Relaxed structures from a DFT study of benzene adsorbed on bare NiAl(110)

They can include metastable forms and reference structures, such as a clean host or a free molecule. Learned potentials proposed many of the starting structures, and made any amorphous part.

A slab (Al32C6H6Ni32), relaxed in r2SCAN+rVV10 with the first 32 atoms held:
76
Lattice="11.4299 0 0 -5.7149 8.0822 0 0 0 27" pbc="T T F"
Al 1.429 0 5
Al 4.286 0 5
Al 7.144 0 5
Al 10.001 0 5
Ni 0 2.021 5
Ni 2.857 2.021 5
Ni 5.715 2.021 5
Ni 8.572 2.021 5
Al -1.429 4.041 5
Al 1.429 4.041 5
Al 4.286 4.041 5
Al 7.144 4.041 5
Ni -2.857 6.062 5
Ni 0 6.062 5
Ni 2.857 6.062 5
Ni 5.715 6.062 5
Ni 0 0 7.021
Ni 2.857 0 7.021
Ni 5.715 0 7.021
Ni 8.572 0 7.021
Al -1.429 2.021 7.021
Al 1.429 2.021 7.021
Al 4.286 2.021 7.021
Al 7.144 2.021 7.021
Ni -2.857 4.041 7.021
Ni 0 4.041 7.021
Ni 2.857 4.041 7.021
Ni 5.715 4.041 7.021
Al -4.286 6.062 7.021
Al -1.429 6.062 7.021
Al 1.429 6.062 7.021
Al 4.286 6.062 7.021
Al 4.287 0 9.041
Al 7.143 0 9.042
Ni 0 2.021 9.019
Ni 2.858 2.02 9.014
Ni 5.716 2.021 9.015
Ni 8.573 2.02 9.014
Al -1.428 4.042 9.043
Al 1.428 4.042 9.043
Al 4.288 4.041 9.041
Al 7.144 4.041 9.042
Ni -2.856 6.061 9.01
Ni -0.001 6.064 9.012
Ni 2.857 6.062 9.009
Ni 5.716 6.06 9.013
Al -4.286 8.081 9.043
Al 4.287 8.081 9.043
Ni 2.861 0.001 10.946
Ni 8.571 0 10.947
Ni 2.859 4.04 10.945
Ni 8.573 4.039 10.947
Ni 0 0.004 10.952
Ni 0 4.034 10.952
Ni 5.715 4.042 10.95
Ni 0 8.08 10.95
Al 1.436 2.019 11.143
Al 4.289 2.02 11.137
Al 7.144 2.02 11.139
Al 9.996 2.019 11.144
Al -4.282 6.06 11.134
Al -1.431 6.06 11.138
Al 1.43 6.061 11.135
Al 4.284 6.061 11.135
H 2.255 3.134 14.444
C 0.12 0.497 14.51
H 9.406 0.644 14.527
H 2.262 0.657 14.466
C 1.323 1.196 14.486
C 10.343 1.189 14.52
C -1.091 2.582 14.505
C 1.319 2.589 14.472
H -2.031 3.121 14.503
C 0.112 3.281 14.48
H 0.108 4.364 14.454
H 5.838 7.496 14.51

A slab (Al32C6H6Ni32), relaxed in r2SCAN+rVV10 with the first 32 atoms held:
76
Lattice="11.4299 0 0 -5.7149 8.0822 0 0 0 27" pbc="T T F"
Al 1.429 0 5
Al 4.286 0 5
Al 7.144 0 5
Al 10.001 0 5
Ni 0 2.021 5
Ni 2.857 2.021 5
Ni 5.715 2.021 5
Ni 8.572 2.021 5
Al -1.429 4.041 5
Al 1.429 4.041 5
Al 4.286 4.041 5
Al 7.144 4.041 5
Ni -2.857 6.062 5
Ni 0 6.062 5
Ni 2.857 6.062 5
Ni 5.715 6.062 5
Ni 0 0 7.021
Ni 2.857 0 7.021
Ni 5.715 0 7.021
Ni 8.572 0 7.021
Al -1.429 2.021 7.021
Al 1.429 2.021 7.021
Al 4.286 2.021 7.021
Al 7.144 2.021 7.021
Ni -2.857 4.041 7.021
Ni 0 4.041 7.021
Ni 2.857 4.041 7.021
Ni 5.715 4.041 7.021
Al -4.286 6.062 7.021
Al -1.429 6.062 7.021
Al 1.429 6.062 7.021
Al 4.286 6.062 7.021
Al 1.428 0.002 9.043
Al 4.288 0 9.041
Al 7.143 0.001 9.042
Al 10.001 0.002 9.043
Ni -0.001 2.023 9.013
Ni 2.858 2.021 9.009
Ni 5.716 2.019 9.012
Ni 8.571 2.021 9.011
Al -1.429 4.042 9.042
Al 1.428 4.042 9.042
Al 4.287 4.041 9.042
Al 7.143 4.041 9.043
Ni -2.858 6.062 9.014
Ni 0 6.062 9.015
Ni 2.858 6.062 9.014
Ni 5.715 6.062 9.019
Ni 2.86 0.002 10.946
Ni 8.57 0.001 10.946
Ni -2.857 4.045 10.946
Ni 2.858 4.044 10.946
Ni 5.715 0.002 10.95
Ni 0 4.041 10.951
Ni 5.714 4.049 10.951
Ni -5.715 8.081 10.952
Al 1.431 2.024 11.133
Al 4.286 2.023 11.136
Al 7.145 2.023 11.138
Al 9.997 2.024 11.135
Al -4.281 6.064 11.145
Al -1.428 6.063 11.139
Al 1.428 6.063 11.138
Al 4.281 6.064 11.144
H 0.223 0.698 14.526
H 5.518 3.848 14.455
C 5.61 4.928 14.484
H 7.759 4.898 14.469
H 3.487 5.261 14.49
C 6.87 5.519 14.489
C 4.468 5.723 14.5
C -4.443 6.906 14.51
C 4.586 7.11 14.517
H -3.462 7.367 14.503
H 3.697 7.729 14.513
C 5.846 7.701 14.522

A slab (Al32C6H6Ni32), relaxed in r2SCAN+rVV10 with the first 32 atoms held:
76
Lattice="11.4299 0 0 -5.7149 8.0822 0 0 0 27" pbc="T T F"
Al 1.429 0 5
Al 4.286 0 5
Al 7.144 0 5
Al 10.001 0 5
Ni 0 2.021 5
Ni 2.857 2.021 5
Ni 5.715 2.021 5
Ni 8.572 2.021 5
Al -1.429 4.041 5
Al 1.429 4.041 5
Al 4.286 4.041 5
Al 7.144 4.041 5
Ni -2.857 6.062 5
Ni 0 6.062 5
Ni 2.857 6.062 5
Ni 5.715 6.062 5
Ni 0 0 7.021
Ni 2.857 0 7.021
Ni 5.715 0 7.021
Ni 8.572 0 7.021
Al -1.429 2.021 7.021
Al 1.429 2.021 7.021
Al 4.286 2.021 7.021
Al 7.144 2.021 7.021
Ni -2.857 4.041 7.021
Ni 0 4.041 7.021
Ni 2.857 4.041 7.021
Ni 5.715 4.041 7.021
Al -4.286 6.062 7.021
Al -1.429 6.062 7.021
Al 1.429 6.062 7.021
Al 4.286 6.062 7.021
Al 1.428 -0.001 9.041
Al 4.287 -0.001 9.041
Ni -0.002 2.019 9.012
Ni 2.859 2.019 9.015
Ni 5.715 2.019 9.014
Ni 8.574 2.019 9.013
Al -1.429 4.041 9.043
Al 1.428 4.041 9.042
Al 4.286 4.041 9.045
Al 7.144 4.04 9.042
Ni -2.856 6.061 9.013
Ni -0.001 6.061 9.013
Ni 2.856 6.062 9.013
Ni 5.716 6.062 9.012
Al 1.429 8.081 9.042
Al 4.286 8.081 9.043
Ni 2.859 0.002 10.947
Ni 5.713 0.002 10.947
Ni -2.858 4.04 10.948
Ni 0 4.04 10.948
Ni 2.854 4.041 10.949
Ni 5.719 4.041 10.948
Ni 2.858 8.079 10.95
Ni 5.715 8.079 10.951
Al 1.423 2.017 11.127
Al 7.149 2.016 11.13
Al 10 2.019 11.142
Al -4.282 6.064 11.135
Al -1.428 6.062 11.143
Al 1.424 6.064 11.137
Al 4.286 6.061 11.137
Al 4.287 2.02 11.152
H 5.351 1.252 14.442
H 2.888 1.485 14.435
C 4.901 2.237 14.478
C 3.514 2.369 14.475
H 6.786 3.271 14.527
C 5.707 3.372 14.528
C 2.935 3.633 14.519
H 1.856 3.737 14.508
C 5.127 4.634 14.577
C 3.741 4.765 14.572
H 5.754 5.518 14.615
H 3.29 5.75 14.61

A slab (Al32C6H6Ni32), relaxed in r2SCAN+rVV10 with the first 32 atoms held:
76
Lattice="11.4299 0 0 -5.7149 8.0822 0 0 0 27" pbc="T T F"
Al 1.429 0 5
Al 4.286 0 5
Al 7.144 0 5
Al 10.001 0 5
Ni 0 2.021 5
Ni 2.857 2.021 5
Ni 5.715 2.021 5
Ni 8.572 2.021 5
Al -1.429 4.041 5
Al 1.429 4.041 5
Al 4.286 4.041 5
Al 7.144 4.041 5
Ni -2.857 6.062 5
Ni 0 6.062 5
Ni 2.857 6.062 5
Ni 5.715 6.062 5
Ni 0 0 7.021
Ni 2.857 0 7.021
Ni 5.715 0 7.021
Ni 8.572 0 7.021
Al -1.429 2.021 7.021
Al 1.429 2.021 7.021
Al 4.286 2.021 7.021
Al 7.144 2.021 7.021
Ni -2.857 4.041 7.021
Ni 0 4.041 7.021
Ni 2.857 4.041 7.021
Ni 5.715 4.041 7.021
Al -4.286 6.062 7.021
Al -1.429 6.062 7.021
Al 1.429 6.062 7.021
Al 4.286 6.062 7.021
Al 1.428 0.002 9.043
Al 4.288 0.001 9.041
Al 7.143 0.001 9.042
Al 10.001 0.002 9.043
Ni -0.001 2.023 9.013
Ni 2.858 2.022 9.009
Ni 5.716 2.019 9.012
Ni 8.572 2.021 9.011
Al -1.428 4.042 9.041
Al 1.428 4.042 9.042
Al 4.287 4.041 9.043
Al 7.143 4.041 9.043
Ni -2.858 6.063 9.014
Ni 0 6.062 9.015
Ni 2.858 6.063 9.014
Ni 5.715 6.062 9.019
Ni 2.86 0.001 10.946
Ni 8.57 0 10.946
Ni -2.856 4.044 10.946
Ni 2.858 4.043 10.947
Ni 5.715 0.003 10.95
Ni 0 4.041 10.95
Ni 5.715 4.049 10.952
Ni 5.715 8.08 10.952
Al 1.431 2.023 11.133
Al 4.286 2.023 11.136
Al 7.147 2.022 11.137
Al 9.998 2.023 11.135
Al -4.28 6.064 11.144
Al -1.427 6.063 11.138
Al 1.428 6.063 11.139
Al 4.281 6.064 11.144
H 0.065 0.639 14.504
H 5.782 3.771 14.466
C 5.781 4.854 14.488
H -3.505 5.008 14.459
H 3.638 5.006 14.502
C 4.576 5.549 14.506
C 6.986 5.55 14.481
C -4.444 6.943 14.492
C 4.576 6.942 14.514
H -3.506 7.485 14.474
H 3.637 7.484 14.515
C 5.781 7.638 14.508

A slab (Al32C6H6Ni32), relaxed in r2SCAN+rVV10 with the first 32 atoms held:
76
Lattice="11.4299 0 0 -5.7149 8.0822 0 0 0 27" pbc="T T F"
Al 1.429 0 5
Al 4.286 0 5
Al 7.144 0 5
Al 10.001 0 5
Ni 0 2.021 5
Ni 2.857 2.021 5
Ni 5.715 2.021 5
Ni 8.572 2.021 5
Al -1.429 4.041 5
Al 1.429 4.041 5
Al 4.286 4.041 5
Al 7.144 4.041 5
Ni -2.857 6.062 5
Ni 0 6.062 5
Ni 2.857 6.062 5
Ni 5.715 6.062 5
Ni 0 0 7.021
Ni 2.857 0 7.021
Ni 5.715 0 7.021
Ni 8.572 0 7.021
Al -1.429 2.021 7.021
Al 1.429 2.021 7.021
Al 4.286 2.021 7.021
Al 7.144 2.021 7.021
Ni -2.857 4.041 7.021
Ni 0 4.041 7.021
Ni 2.857 4.041 7.021
Ni 5.715 4.041 7.021
Al -4.286 6.062 7.021
Al -1.429 6.062 7.021
Al 1.429 6.062 7.021
Al 4.286 6.062 7.021
Al 1.429 0.006 9.023
Ni 0.013 2.024 8.992
Ni 2.848 2.025 8.997
Al -1.436 4.044 9.004
Al 1.43 4.046 9.019
Al 4.291 4.045 9.005
Al 7.142 4.045 9.022
Ni -2.872 6.069 8.996
Ni 5.727 6.067 8.999
Al 4.294 0.005 9.081
Al 7.144 0 9.13
Al 9.992 0.005 9.083
Ni 5.708 1.998 9.053
Ni 8.572 1.997 9.053
Ni 0.001 6.087 9.056
Ni 2.859 6.085 9.06
Ni 0.06 0.019 10.948
Ni 2.799 0.014 10.947
Ni -2.852 4.049 10.931
Ni -0.02 4.055 10.907
Ni 2.872 4.058 10.906
Ni 5.71 4.051 10.928
Al -1.366 2.062 11.072
Al 4.219 2.069 11.081
Al 7.137 2.091 11.053
Al 1.43 5.992 11.112
Al -1.486 6.057 11.059
Al 4.345 6.053 11.062
Ni 8.625 0.041 11.2
Ni 5.656 0.051 11.199
Al 1.434 2.057 11.151
Al 7.141 6.055 11.156
C 7.883 0.724 13.103
C 6.423 0.751 13.099
C -0.02 7.612 13.241
C 2.852 7.563 13.235
H 8.385 1.624 13.444
H 5.95 1.665 13.444
C 0.705 6.398 13.495
C 2.086 6.37 13.483
H 3.883 7.582 13.567
H -1.048 7.667 13.575
H 0.156 5.498 13.747
H 2.606 5.454 13.737

A slab (Al32C6H6Ni32), relaxed in rev-vdW-DF2 with the first 32 atoms held:
76
Lattice="11.5225 0 0 -5.7612 8.1476 0 0 0 27.2187" pbc="T T F"
Al 1.441 0 5.04
Al 4.321 0 5.04
Al 7.202 0 5.04
Al 10.082 0 5.04
Ni 0 2.037 5.04
Ni 2.88 2.037 5.04
Ni 5.761 2.037 5.04
Ni 8.641 2.037 5.04
Al -1.441 4.074 5.04
Al 1.441 4.074 5.04
Al 4.321 4.074 5.04
Al 7.202 4.074 5.04
Ni -2.88 6.111 5.04
Ni 0 6.111 5.04
Ni 2.88 6.111 5.04
Ni 5.761 6.111 5.04
Ni 0 0 7.078
Ni 2.88 0 7.078
Ni 5.761 0 7.078
Ni 8.641 0 7.078
Al -1.441 2.037 7.078
Al 1.441 2.037 7.078
Al 4.321 2.037 7.078
Al 7.202 2.037 7.078
Ni -2.88 4.074 7.078
Ni 0 4.074 7.078
Ni 2.88 4.074 7.078
Ni 5.761 4.074 7.078
Al -4.321 6.111 7.078
Al -1.441 6.111 7.078
Al 1.441 6.111 7.078
Al 4.321 6.111 7.078
Al 1.44 0.001 9.118
Al 4.322 0.001 9.118
Al 7.201 0.001 9.117
Al 10.082 0.001 9.118
Ni -0.001 2.039 9.081
Ni 2.88 2.037 9.078
Ni 5.762 2.036 9.082
Ni 8.642 2.038 9.08
Al -1.44 4.074 9.118
Al 1.439 4.074 9.118
Al 4.321 4.074 9.118
Al 7.202 4.074 9.118
Ni -2.881 6.111 9.083
Ni -0.001 6.111 9.084
Ni 2.88 6.111 9.083
Ni 5.761 6.111 9.087
Ni 2.882 0.001 11.039
Ni 5.761 0.002 11.044
Ni 8.64 0 11.039
Ni -2.88 4.076 11.04
Ni 0 4.073 11.044
Ni 2.878 4.075 11.039
Ni 5.761 4.079 11.042
Ni 5.761 8.144 11.042
Al 1.441 2.037 11.236
Al 4.319 2.038 11.236
Al 7.204 2.038 11.238
Al 10.079 2.038 11.237
Al -4.317 6.111 11.246
Al -1.44 6.111 11.239
Al 1.439 6.112 11.239
Al 4.316 6.111 11.246
H 0.27 0.491 14.604
H 5.405 3.699 14.61
H 7.7 4.663 14.618
C 5.543 4.783 14.622
H 3.424 5.203 14.605
C 6.831 5.324 14.626
C 4.43 5.628 14.616
C -4.517 6.711 14.625
C 4.606 7.015 14.613
H -3.51 7.135 14.619
C 5.894 7.556 14.619
H 3.736 7.675 14.595

A slab (Al32C6H6Ni32), relaxed in vdW-DF2 with the first 32 atoms held:
76
Lattice="11.7522 0 0 -5.8761 8.3101 0 0 0 27.7614" pbc="T T F"
Al 1.469 0 5.141
Al 4.407 0 5.141
Al 7.346 0 5.141
Al 10.283 0 5.141
Ni 0 2.078 5.141
Ni 2.938 2.078 5.141
Ni 5.876 2.078 5.141
Ni 8.814 2.078 5.141
Al -1.469 4.155 5.141
Al 1.469 4.155 5.141
Al 4.407 4.155 5.141
Al 7.346 4.155 5.141
Ni -2.938 6.233 5.141
Ni 0 6.233 5.141
Ni 2.938 6.233 5.141
Ni 5.876 6.233 5.141
Ni 0 0 7.219
Ni 2.938 0 7.219
Ni 5.876 0 7.219
Ni 8.814 0 7.219
Al -1.469 2.078 7.219
Al 1.469 2.078 7.219
Al 4.407 2.078 7.219
Al 7.346 2.078 7.219
Ni -2.938 4.155 7.219
Ni 0 4.155 7.219
Ni 2.938 4.155 7.219
Ni 5.876 4.155 7.219
Al -4.407 6.233 7.219
Al -1.469 6.233 7.219
Al 1.469 6.233 7.219
Al 4.407 6.233 7.219
Al 1.47 0.001 9.312
Al 4.408 0.001 9.313
Al 7.344 0.002 9.313
Al 10.282 0.002 9.311
Ni 0 2.08 9.252
Ni 2.937 2.078 9.25
Ni 5.877 2.078 9.252
Ni 8.815 2.078 9.251
Al -1.468 4.156 9.312
Al 1.467 4.156 9.312
Al 4.406 4.155 9.311
Al 7.347 4.155 9.311
Ni -2.936 6.234 9.251
Ni 0 6.234 9.255
Ni 2.936 6.234 9.252
Ni 5.876 6.234 9.251
Ni 2.938 0.001 11.281
Ni 5.877 0.002 11.284
Ni 8.814 0 11.281
Ni -2.936 4.157 11.28
Ni 0 4.156 11.284
Ni 2.936 4.156 11.28
Ni 5.876 4.157 11.276
Ni -5.876 8.309 11.278
Al 1.469 2.078 11.474
Al 4.406 2.079 11.471
Al 7.348 2.079 11.473
Al 10.282 2.078 11.475
Al -4.405 6.234 11.47
Al -1.469 6.234 11.475
Al 1.469 6.234 11.475
Al 4.404 6.234 11.47
H -0.033 0.064 15.16
H 5.82 3.405 15.171
C 5.825 4.488 15.178
H 7.977 4.637 15.166
H 3.675 4.656 15.171
C 4.616 5.194 15.179
C 7.041 5.183 15.176
C 4.622 6.595 15.176
C 7.048 6.584 15.174
H -3.764 7.123 15.166
H 3.686 7.142 15.169
C 5.838 7.29 15.173
